Tetragonal V10MnCuSi4 from first principles

This crystal was built from V5MnSi2 (P-4m2; itself a constructed crystal) by replacing 50% of the Mn by Cu in an ordered pattern.

How was it computed?
We optimised the atoms and lattice with plane-wave r2SCAN in VASP, keeping the symmetry. For comparison we relaxed it with PBEsol (Quantum ESPRESSO) and the machine-learned potential PET-OMat-S.

Computing times, on virtual CPUs of a shared Intel Xeon server
Method | k-points | One run
r2SCAN (VASP) | 7×7×7 | not given
r2SCAN (GPAW) | 7×7×7 | 16 min on 8 CPUs
PBEsol (Quantum ESPRESSO) | 7×7×7 | not given
PET-OMat-S | n/a | under 1 s on 1 CPU
One run is the wall time to compute the 16-atom cell from scratch, at fixed geometry with those k-points, plus any analysis of its bands, orbitals and charges, which differs between methods.

The properties listed below are for a state with no moment on Mn. The formation energy's elemental references include antiferromagnetic fcc Mn. The density of states is a broadened average over interpolated bands, and can be 20% or more from the value at the Fermi level itself. A review of the runs doubts the density of states, as the average over energy may be far from the value at the Fermi level itself, and can even change the other way.

Where are the atoms?
The crystal is tetragonal (I-42m). Its primitive cell in extended XYZ format, in Å:
16
Lattice="0 0 6.5546 0 -6.5546 0 4.6612 3.2773 -3.2773" pbc="T T T"
Si 3.498 1.633 1.633
Si 3.498 -1.633 -1.633
Si 1.163 -4.921 4.921
Si 1.163 -1.633 1.633
V 4.545 -3.277 3.277
V 0.116 -3.277 3.277
V 1.143 -4.083 0.831
V 1.143 -0.831 4.083
V 3.518 -2.471 0.831
V 3.518 0.831 -2.471
V 1.143 -2.471 5.724
V 1.143 -5.724 2.471
V 3.518 2.471 -0.831
V 3.518 -0.831 2.471
Cu 2.331 0 0
Mn 2.331 -3.277 3.277

What does the calculation predict?
Property | r2SCAN | PBEsol | PET-OMat-S
Formation energy (eV/atom) | −0.443 | −0.493 | −0.401
Volume per atom (Å³) | 12.52 | 12.27 | 12.77
Bulk modulus (GPa) | n/a | n/a | 180
Density of states within 0.4 eV of E_F (states/eV per atom) | 0.68 | 0.74 | n/a

It has no band gap in r2SCAN, and the states at the Fermi level are mainly V d.

What is known of its stability?
At 0 K, PET-OMat-S finds no imaginary vibration at the zone centre. Its r2SCAN energy of mixing from V5MnSi2 and V5CuSi2 in the P-4m2 structure is −13 meV/atom.